Relaxed structures: amorphous In48Sn45Ga7 oxide

A learned potential made each cell by melting and quenching, and DFT then relaxed it at 0 K.

A cell of the glass, with its volume free (Ga3In17O62Sn16), relaxed in r2SCAN+rVV10:
98
Lattice="10.7523 0 0 0 10.7523 0 0 0 10.7523" pbc="T T T"
O 8.558 1.719 0.08
O 4.17 2.412 0.089
O 0.331 3.26 0.35
O 5.752 9.109 0.273
O 4.895 6.352 0.554
O 6.637 3.741 0.748
In 9.594 5.568 0.802
O 7.652 6.319 0.909
O 0.555 6.6 1.242
Sn 4.128 8.173 1.2
O 0.554 9.438 1.218
In 9.435 10.439 1.249
O 3.58 10.211 1.357
O 5.808 1.181 1.534
Sn 1.767 0.204 1.745
Sn 7.624 2.271 1.784
Sn 6.071 5.347 1.804
O 2.367 2.25 1.992
O 9.18 3.753 2.007
O 8.131 8.726 1.995
Ga 4.355 2.399 2.063
O 0.012 1.077 2.198
Sn 0.357 3.018 2.484
O 4.493 4.27 2.52
O 8.154 0.553 2.618
O 2.731 7.707 2.62
In 6.411 10.122 2.58
O 5.361 8.316 2.818
O 1.485 4.645 2.961
Sn 1.003 6.651 3.224
O 9.742 5.82 3.407
O 7.196 3.046 3.59
O 6.916 5.785 3.564
In 8.47 7.442 3.653
O 4.359 1.819 3.813
O 10.653 8.253 3.824
O 1.934 10.53 3.799
Ga 8.801 4.189 3.955
In 3.212 4.506 4.207
In 3.978 8.054 4.326
O 10.235 3.006 4.356
O 6.162 10.628 4.61
O 2.409 6.457 4.827
O 9.731 0.084 4.944
In 2.841 1.181 5.053
In 6.116 1.987 5.09
Sn 0.566 9.708 5.069
Ga 6.281 5.329 5.362
O 2.313 3.155 5.533
O 4.943 4.021 5.532
O 7.755 7.964 5.507
O 8.009 4.425 5.606
O 5.198 6.908 5.556
In 7.886 10.058 5.657
O 3.339 9.265 5.893
In 9.962 1.861 6.158
O 1.224 0.562 6.456
O 7.819 1.358 6.497
O 0.734 8.394 6.517
O 4.401 1.589 6.558
In 2.549 7.406 6.923
Sn 3.545 3.468 7.141
O 9.813 6.3 7.232
Sn 6.253 7.589 7.234
O 2.618 5.286 7.342
O 6.636 5.618 7.256
O 6.385 9.604 7.318
In 4.54 10.373 7.258
O 10.191 3.604 7.433
O 9.063 9.656 7.415
Sn 8.479 4.872 7.534
O 4.362 7.524 8.096
Sn 10.074 8.109 8.072
In 0.76 5.059 8.305
O 2.136 2.514 8.441
O 10.126 1.229 8.522
In 7.951 0.275 8.56
Sn 1.374 0.464 8.567
O 7.822 3.298 8.649
O 4.66 4.17 8.656
O 1.146 7.069 8.706
O 7.441 7.486 8.84
O 3.312 10.559 8.847
O 6.03 0.999 9.081
O 0.54 9.492 9.129
In 3.786 6.024 9.461
Sn 9.633 2.845 9.611
In 6.011 3.013 9.626
O 9.681 4.872 9.589
O 2.176 4.849 10.057
O 9.689 7.607 10.146
O 8.318 9.959 10.314
O 2.904 7.852 10.447
In 4.698 0.214 10.474
O 1.624 0.962 10.543
Sn 2.255 2.916 10.497
Sn 0.93 8.032 10.572
Sn 7.618 8.134 10.696

A cell of the glass, with its volume free (Ga2In18O64Sn17), relaxed in r2SCAN+rVV10:
101
Lattice="11.0265 0 0 0 11.0265 0 0 0 11.0265" pbc="T T T"
O 9.171 5.243 0.049
O 0.69 1.765 0.055
In 3.875 6.534 0.135
O 5.915 7.358 0.089
O 0.331 7.319 0.525
In 1.802 3.832 0.621
In 1.066 10.751 0.729
O 8.545 7.643 1.028
O 6.187 4.759 1.111
O 5.311 1.33 1.214
Sn 10.114 2.178 1.294
O 2.517 5.65 1.408
O 3.44 8.201 1.359
In 8.957 9.606 1.506
Sn 4.787 3.247 1.599
Sn 10.002 6.257 1.562
In 4.478 9.954 1.614
O 10.949 4.148 1.709
Sn 6.898 6.695 1.694
O 8.221 2.948 1.761
O 2.712 0.048 1.883
O 6.686 9.779 1.946
O 9.279 0.582 2.123
In 7.18 0.958 2.117
O 0.113 9.544 2.192
In 1.74 7.532 2.263
O 3.004 3.011 2.443
O 8.371 5.692 2.657
O 0.417 1.908 3.012
O 10.994 6.812 3.234
O 5.966 2.982 3.324
O 6.083 7.341 3.39
In 2.45 1.31 3.463
Ga 0.383 3.671 3.504
O 8.806 9.115 3.637
In 8.098 3.924 3.667
O 4.698 9.824 3.759
Sn 6.735 9.388 3.927
O 1.783 8.751 4.125
Sn 10.803 9.276 4.148
O 7.151 0.345 4.189
O 1.65 4.658 4.258
O 9.985 4.188 4.531
O 4.473 5.008 5.013
O 6.982 5.003 5.098
O 2.42 0.272 5.193
Sn 5.626 3.275 5.284
In 10.778 6.016 5.268
Sn 5.614 6.666 5.349
Sn 3.342 9.443 5.255
O 10.599 10.924 5.448
O 7.816 2.686 5.499
In 8.622 0.776 5.633
O 3.71 2.592 5.582
O 3.893 7.593 5.709
O 10.589 8.06 5.691
O 6.679 8.401 5.698
Sn 2.749 4.514 5.859
O 4.747 10.549 6.431
O 1.334 5.766 6.573
O 8.19 10.119 6.712
O 9.15 6.047 6.827
In 3.336 1.044 7.056
Sn 7.746 4.56 7.05
In 9.101 8.166 7.088
O 6.338 6.187 7.182
O 6.039 3.424 7.252
Sn 6.287 9.646 7.341
O 2.281 9.909 7.31
Sn 0.414 10.779 7.325
O 1.297 1.541 7.812
O 3.012 4.218 7.807
O 9.551 3.721 7.918
O 9.843 0.933 8.122
O 10.365 9.4 8.283
O 5.059 8.44 8.378
O 6.739 0.159 8.52
In 1.817 5.834 8.57
O 7.684 8.355 8.657
O 4.249 1.538 8.848
O 10.993 7.015 8.818
Sn 10.831 2.484 8.985
In 4.672 3.625 8.959
In 9.787 5.451 9.092
Sn 6.257 6.904 9.078
O 7.578 5.157 9.156
In 3.282 9.231 9.15
In 8.656 10.624 9.311
O 4.78 5.631 9.487
O 0.716 4.225 9.669
O 2.626 7.319 9.652
Ga 0.116 8.475 9.99
O 1.482 9.785 10.015
Sn 5.713 0.792 10.14
O 6.291 2.777 10.129
O 9.327 2.585 10.449
O 4.511 10.265 10.544
O 10.024 9.885 10.768
O 3.727 3.566 10.935
Sn 7.724 3.864 10.896
O 7.521 0.3 10.999

A cell of the glass, with its volume free (Ga3In17O62Sn16), relaxed in r2SCAN+rVV10:
98
Lattice="10.8371 0 0 0 10.8371 0 0 0 10.8371" pbc="T T T"
O 2.38 9.821 0.237
Sn 9.642 1.094 0.338
O 1.118 4.062 0.312
O 2.492 6.525 0.387
O 6.412 2.808 0.527
In 4.484 3.495 0.522
O 9.355 5.742 0.526
O 0.251 7.726 0.617
Sn 2.487 1.008 0.86
In 7.957 4.228 0.939
O 4.53 0.344 0.973
Sn 0.507 5.752 1.09
In 8.984 7.843 1.178
O 4.922 8.198 1.34
In 6.589 0.965 1.474
O 3.136 2.591 1.799
In 0.908 9.18 1.979
O 8.84 1.302 2.121
In 3.71 6.617 2.116
O 7.214 9.902 2.1
O 7.356 6.99 2.244
O 4.533 4.704 2.308
O 1.37 0.33 2.399
O 1.936 5.459 2.73
O 9.826 9.146 2.693
O 10.214 6.299 2.933
O 8.105 4.258 3.016
Sn 6.152 8.547 3.048
O 2.26 8.063 3.152
O 6.123 1.931 3.277
Sn 3.065 3.762 3.428
In 8.759 10.667 3.61
O 1.142 3.159 3.752
O 4.642 9.96 3.837
Sn 8.315 6.143 3.874
O 4.8 7.309 3.915
In 0.989 6.609 4.212
In 1.582 1.143 4.352
O 3.48 1.989 4.472
Sn 7.024 3.336 4.498
O 7.655 8.008 4.53
Ga 3.295 8.87 4.507
Sn 5.22 0.908 4.827
O 6.554 5.343 4.801
O 7.009 10.61 4.855
O 8.71 2.37 5.037
In 10.439 3.574 5.083
O 3.667 4.884 5.077
O 1.889 10.047 5.136
O 9.32 5.368 5.448
O 0.088 7.863 5.535
O 9.514 10.189 5.625
Sn 5.156 6.445 5.832
O 0.29 1.659 5.852
O 5.864 2.544 5.861
O 0.988 5.189 5.883
O 3.366 7.777 6.03
Sn 7.649 9.185 6.169
O 4.542 0.188 6.565
Sn 0.56 9.544 6.564
O 5.898 8.229 6.656
Sn 2.627 4.515 6.756
In 9.345 1.257 6.858
In 10.497 6.5 7.053
O 2.341 2.759 7.542
O 4.097 5.634 7.541
O 6.54 5.735 7.493
In 4.149 9.173 7.463
O 8.661 7.979 7.555
O 7.608 10.602 7.638
O 8.033 2.51 7.937
O 2.303 10.308 8.012
In 3.611 1.252 8.103
O 0.79 8.065 8.087
O 10.379 10.52 8.099
O 10.574 2.959 8.209
O 9.51 5.491 8.509
O 5.187 2.698 8.597
Ga 5.752 4.434 8.584
O 1.75 5.118 8.595
In 6.622 1.252 8.788
Sn 7.835 6.529 8.807
Ga 9.022 3.702 8.94
O 5.015 10.539 9.144
In 8.658 9.628 9.173
O 4.008 8.061 9.286
Sn 1.264 3.125 9.423
Sn 3.186 6.251 9.414
In 0.957 9.584 9.534
O 7.343 4.728 9.702
O 3.046 2.156 10.045
O 4.662 5.064 10.028
O 7.801 7.99 10.174
O 7.789 0.46 10.37
O 0.734 1.32 10.558
O 9.258 2.982 10.673
Sn 4.407 9.465 10.751
O 10.064 9.953 10.779

A cell of the glass, with its volume free (Ga2In18O64Sn17), relaxed in r2SCAN+rVV10:
101
Lattice="10.864 0 0 0 10.864 0 0 0 10.864" pbc="T T T"
Sn 0.572 3.113 0.227
O 1.251 7.588 0.167
O 7.063 1.644 0.418
O 10.056 1.597 0.369
O 1.576 4.897 0.45
O 6.242 5.164 0.512
O 9.036 6.888 0.824
O 2.162 2.104 0.889
O 8.011 9.673 0.888
Sn 6.306 10.743 0.931
O 1.127 10.318 0.979
In 5.807 3.183 1.217
O 4.251 0.193 1.253
In 0.072 6.058 1.327
Sn 9.892 10.635 1.294
O 10.151 4.021 1.545
Sn 4.61 6.291 1.45
In 7.698 5.801 2.024
In 1.742 8.672 2.113
O 4.288 4.505 2.163
O 6.089 7.148 2.434
O 7.456 3.753 2.477
O 3.227 7.25 2.544
O 8.743 0.869 2.637
In 2.911 3.026 2.638
O 4.975 2.175 2.908
O 6.107 10.384 2.858
Sn 9.16 2.821 2.97
O 0.518 7.136 3.083
O 10.569 9.799 3.053
O 1.686 4.567 3.412
Sn 4.273 0.116 3.496
O 2.489 10.019 3.468
O 0.19 2.258 3.665
O 8.396 6.616 3.808
In 9.734 8.164 4.004
O 2.791 1.595 4.238
In 7.43 0.208 4.328
In 0.961 0.335 4.269
O 9.557 4.343 4.297
In 2.371 6.359 4.251
In 6.059 7.611 4.467
O 7.798 9.052 4.568
In 5.913 3.051 4.654
O 4.669 9.229 4.748
O 7.936 2.235 4.761
O 6.376 5.03 4.846
Sn 0.536 3.879 4.917
O 5.37 0.934 5.14
O 4.208 6.743 5.364
Sn 8.228 5.473 5.513
O 1.74 7.735 5.713
O 10.534 0.579 5.856
O 10.02 8.665 6.033
O 2.057 4.709 6.054
In 3.619 1.315 6.289
O 10.039 6.078 6.336
O 7.17 7.155 6.322
Sn 3.503 8.638 6.305
O 2.449 10.394 6.403
O 7.677 0.042 6.466
O 4.66 3.243 6.488
In 8.904 2.035 6.638
O 10.682 3.468 6.743
Sn 8.155 8.897 6.654
In 4.131 5.365 6.894
Ga 0.359 7.534 6.976
O 1.854 1.952 7.103
O 8.237 4.195 7.087
O 5.131 9.214 7.519
Sn 0.684 0.345 7.57
Ga 1.571 3.644 7.686
O 3.492 7.279 8.016
In 6.297 0.045 8.103
O 0.67 9.16 8.095
Sn 9.848 5.01 8.183
O 9.745 1.191 8.337
O 4.297 1.102 8.36
O 6.903 2.053 8.39
O 5.622 4.921 8.357
O 0.679 6.245 8.357
Sn 5.054 3.019 8.564
O 3.103 4.307 8.557
O 7.937 9.42 8.556
O 8.812 6.743 8.837
O 0.375 3.663 9.18
Sn 4.75 8.381 9.358
O 1.491 0.577 9.46
In 7.132 5.597 9.499
In 2.282 6.037 9.673
In 8.538 2.1 9.817
O 8.696 4.183 9.751
Sn 1.149 9.371 10.03
O 3.183 9.559 9.968
O 5.685 10.168 10.008
O 6.497 7.568 10.071
Sn 8.427 8.294 10.192
Sn 3.334 0.805 10.391
O 10.039 9.482 10.427
O 4.516 2.574 10.467
O 3.983 6.884 10.559

A cell of the glass, with its volume free (Ga3In17O62Sn16), relaxed in r2SCAN+rVV10:
98
Lattice="10.86 0 0 0 10.86 0 0 0 10.86" pbc="T T T"
In 2.026 0.632 0.273
O 5.693 2.989 0.28
O 0.54 5.678 0.314
In 1.818 3.981 0.437
Sn 7.01 7.428 0.35
O 9.011 7.642 0.371
O 5.662 8.922 0.422
O 8.166 10.748 0.418
O 8.398 2.854 0.791
O 6.74 5.461 0.968
O 5.108 0.331 1.073
O 3.496 5.156 1.134
O 3.099 2.272 1.303
O 0.594 8.462 1.255
In 9.595 1.298 1.366
O 3.559 8.194 1.608
Sn 10.389 6.823 1.696
Sn 5.038 2.08 1.939
O 0.606 2.764 1.859
O 9.485 5.146 2.125
Sn 7.772 4.161 2.178
O 1.739 0.122 2.343
O 6.867 7.91 2.436
In 5.16 9.487 2.388
In 2.973 6.519 2.626
Sn 0.541 9.46 2.981
O 9.756 10.778 2.985
O 6.257 3.15 3.071
O 0.949 5.926 3.078
Sn 2.246 1.967 3.18
O 9.769 8.104 3.338
O 8.955 2.783 3.496
In 10.747 4.001 3.455
O 6.721 10.528 3.524
O 4.138 1.262 3.628
O 2.954 3.845 3.604
O 4.676 6.127 3.824
Ga 6.421 6.671 3.777
O 1.833 8.087 3.917
Sn 8.199 9.281 3.923
O 7.638 5.285 3.977
O 4.459 9.215 4.342
O 0.855 2.351 4.532
In 10.204 1.013 4.82
O 0.868 10.234 4.946
In 7.511 3.219 5.039
Ga 0.866 6.551 4.957
O 7.348 7.771 5.014
Sn 3.92 4.655 5.084
In 5.322 0.195 5.171
O 10.506 5.048 5.288
Sn 2.713 9.302 5.272
O 2.563 6.124 5.558
O 9.037 10.196 5.608
O 5.774 4.347 5.722
In 8.825 6.407 5.746
O 6.553 1.649 5.927
O 10.557 7.583 5.993
O 3.497 0.024 6.269
O 9.16 2.019 6.277
O 8.243 4.475 6.673
O 6.503 10.007 6.669
O 3.412 4.034 6.939
In 10.766 9.398 7.01
Sn 7.86 0.582 7.072
O 2.289 8.578 7.083
In 10.286 3.873 7.207
O 4.934 6.603 7.275
O 0.913 2.449 7.418
Sn 6.437 5.251 7.372
O 7.685 6.812 7.552
In 2.882 6.079 7.668
In 6.241 8.299 7.722
O 0.797 5.37 8.002
O 1.057 10.821 8.053
Sn 3.006 10.301 8.188
Sn 2.663 2.796 8.32
O 9.365 10.777 8.288
O 6.883 1.15 8.801
O 4.719 9.31 8.833
O 3.693 1.213 8.86
Ga 10.826 1.371 8.851
O 9.541 2.796 8.945
O 10.42 8.433 8.902
O 6.346 4.345 9.092
In 0.518 6.77 9.469
O 2.589 7.083 9.464
O 7.446 8.823 9.496
O 3.28 4.288 9.562
In 7.615 2.825 9.755
O 1.401 2.322 9.972
O 5.325 6.73 10.112
Sn 9.307 9.598 10.074
O 2.617 9.805 10.183
In 6.22 10.641 10.194
Sn 3.859 8.22 10.473
Sn 4.978 4.794 10.643
O 10.713 0.312 10.651

A cell of the glass, with its volume free (Ga2In18O64Sn17), relaxed in r2SCAN+rVV10:
101
Lattice="10.8873 0 0 0 10.8873 0 0 0 10.8873" pbc="T T T"
O 0.031 10.323 0.24
Sn 9.858 6.271 0.41
O 5.662 9.936 0.391
O 7.769 6.327 0.746
O 3.444 1.437 0.842
O 5.117 4.203 0.986
Sn 1.544 4.285 0.98
O 0.452 2.518 1.163
Sn 3.305 7.634 1.343
In 7.661 9.913 1.355
O 10.097 7.801 1.644
O 2.769 5.741 1.688
O 8.149 3.275 1.836
In 4.763 0.255 1.856
Ga 10.752 9.486 1.923
O 10.828 5.133 2.064
O 4.176 9.151 2.314
In 1.965 1.487 2.442
O 6.661 0.678 2.537
O 5.081 6.567 2.523
O 1.411 10.36 2.453
O 9.269 10.406 2.589
O 2.472 3.55 2.66
In 7.523 6.243 2.734
Sn 4.291 4.628 2.807
O 7.181 8.376 2.815
O 1.938 7.863 2.917
In 10.063 3.324 2.952
O 4.906 2.73 3.345
Sn 6.969 2.512 3.367
O 3.425 0.405 3.688
O 6.594 4.612 3.702
In 1.366 6.023 3.716
Sn 5.318 8.236 3.695
O 0.527 1.887 3.925
O 8.746 2.288 4.21
O 8.951 6.669 4.206
Sn 2.207 9.566 4.161
In 9.869 0.472 4.471
O 3.335 5.394 4.544
O 0.086 9.503 4.578
O 10.877 4.477 4.693
O 3.73 8.409 4.912
In 8.182 8.563 4.85
O 6.186 9.697 4.877
In 4.243 1.721 5.078
O 6.325 7.231 5.22
O 6.357 1.994 5.488
O 0.848 6.951 5.57
In 6.518 5.273 5.676
Sn 9.999 5.953 5.822
O 8.462 10.434 5.754
In 0.819 2.744 5.896
Ga 6.735 0.223 6.015
O 2.085 10.055 6.218
O 10.366 1.31 6.401
O 2.68 1.891 6.383
O 8.349 4.876 6.419
O 4.741 0.137 6.491
O 4.989 4.177 6.514
Sn 3.4 5.451 6.597
In 0.322 8.874 6.561
In 5.007 8.868 6.576
O 9.199 7.736 6.682
O 1.793 4.341 6.785
O 4.359 7.073 7.325
Sn 3.018 0.321 7.672
In 5.944 2.66 7.784
O 10.474 5.439 7.8
O 7 0.716 7.889
O 6.676 9.04 7.896
In 9.181 1.034 8
O 1.495 8.177 8.201
O 10 9.777 8.199
O 7.948 3.023 8.412
Sn 8.685 4.85 8.44
O 0.284 2.801 8.633
O 2.828 5.712 8.615
Sn 8.437 8.314 8.583
O 4.147 9.576 8.616
O 4.296 1.597 8.743
Sn 1.213 4.534 8.751
O 7.473 6.418 8.835
O 1.576 0.08 9.049
Sn 3.293 7.667 9.03
O 5.507 4.084 9.324
Sn 6.116 10.464 9.417
O 9.971 7.61 9.741
Sn 0.542 9.161 9.661
O 9.281 1.239 10.05
O 7.895 9.588 10.123
In 0.474 1.433 10.243
O 2.491 3.494 10.252
O 9.165 4.518 10.357
O 6.208 1.605 10.518
Sn 4.425 2.756 10.499
O 0.748 5.532 10.483
In 6.063 5.74 10.489
O 4.538 7.158 10.578
In 8.014 2.684 10.73
O 2.188 8.295 10.694
